Relaxed structures: CuSn with Co on 1 of 10 Cu sites and Zn on 2 of 10 Sn sites

The cell and atoms relaxed within their starting symmetry. The learned potential PET-MAD chose the sites of any additives.

The crystal (CoCu9Sn8Zn2), relaxed in r2SCAN:
{"group": "P-1", "cell": {"a": 6.468, "b": 6.902, "c": 8.572, "alpha": 67.08, "beta": 89.64, "gamma": 89.69}, "sites": [["Co", "1b", 0, 0, 0.5], ["Cu", "1h", 0.5, 0.5, 0.5], ["Cu", "2i", 0.1007, 0.293, 0.9022], ["Cu", "2i", 0.2011, 0.5971, 0.2911], ["Cu", "2i", 0.308, 0.9023, 0.7038], ["Cu", "2i", 0.4101, 0.1782, 0.0884], ["Sn", "2i", 0.0453, 0.2971, 0.2039], ["Sn", "2i", 0.143, 0.2796, 0.5998], ["Sn", "2i", 0.337, 0.8883, 0.3969], ["Sn", "2i", 0.4511, 0.515, 0.8075], ["Zn", "2i", 0.2316, 0.9125, 0.9994]]}
